Relaxed structures from a DFT study of the gas-phase ligand exchange RuCl2(CO)3 + BH3 → RuHCl(CO)3 + BH2Cl

They can include metastable forms and fragments. Learned potentials proposed many of the starting structures.

The products' complex (1 B, 3 C, 2 Cl, 3 H, 3 O and 1 Ru atoms, singlet), relaxed in ωB97X-D3(BJ):
13
pbc="F F F"
Ru 0.31 0.017 0.456
C 2.073 -0.125 -0.58
O 3.053 -0.202 -1.139
C 0.802 1.42 1.604
O 1.058 2.28 2.304
C 0.686 -1.268 1.773
O 0.87 -2.053 2.576
Cl -0.744 -1.551 -1.088
Cl -0.617 1.459 -1.28
B -1.772 -0.037 -1.757
H -1.84 -0.109 -2.947
H -2.762 0.047 -1.095
H -1.117 0.124 1.173

An intermediate (1 B, 3 C, 2 Cl, 3 H, 3 O and 1 Ru atoms, singlet), relaxed in ωB97X-D3(BJ):
13
pbc="F F F"
Ru 0.419 0.09 0.024
C 2.313 -0.361 0.098
O 3.411 -0.614 0.187
C 0.727 1.714 -0.904
O 0.891 2.705 -1.43
C 0.033 -0.922 -1.562
O -0.206 -1.517 -2.498
Cl 0.804 1.336 1.996
Cl -0.482 -1.67 1.379
B -1.839 -0.465 0.813
H -1.229 0.567 0.159
H -2.301 0.124 1.742
H -2.542 -0.987 -0.004

The reactants' complex (1 B, 3 C, 2 Cl, 3 H, 3 O and 1 Ru atoms, singlet), relaxed in ωB97X-D3(BJ):
13
pbc="F F F"
Ru -0.475 -0.179 0.025
C 1.316 -0.804 -0.288
O 2.333 -1.256 -0.506
C -0.555 1.104 -1.415
O -0.622 1.861 -2.254
C -1.198 -1.657 -1.015
O -1.652 -2.525 -1.573
Cl -2.753 0.299 0.365
Cl -0.471 -1.694 1.839
B 1.077 1.131 1.124
H 1.634 0.65 2.058
H -0.208 1.098 1.202
H 1.574 1.971 0.437
